Relaxed point defects in NdInNi4 (F-43m)

Each is one defect in a periodic cell, named by the atoms that it adds and removes. Nearby atoms may have rearranged, and its site needn't be the most stable one. Unless it was free, the lattice is the bulk crystal's, which may come from another functional.

One interstitial H atom (HIn2Nd2Ni8), relaxed in r2SCAN with the lattice free:
13
Lattice="-3.5666 0 3.5666 0 0 7.1333 -7.1333 7.1378 7.1333" pbc="T T T"
Nd -3.523 0.06 3.602
Ni -4.366 2.827 4.445
H -5.306 1.854 5.386
Ni -4.366 0.881 6.326
Ni -6.246 2.827 6.326
Ni -2.68 0.881 8.012
Ni -6.203 4.544 8.055
In -5.306 1.854 8.952
In -8.873 5.423 8.952
Nd -7.089 3.648 10.736
Ni -7.975 6.301 11.622
Ni -7.975 4.544 13.416
Ni -9.77 6.301 13.416
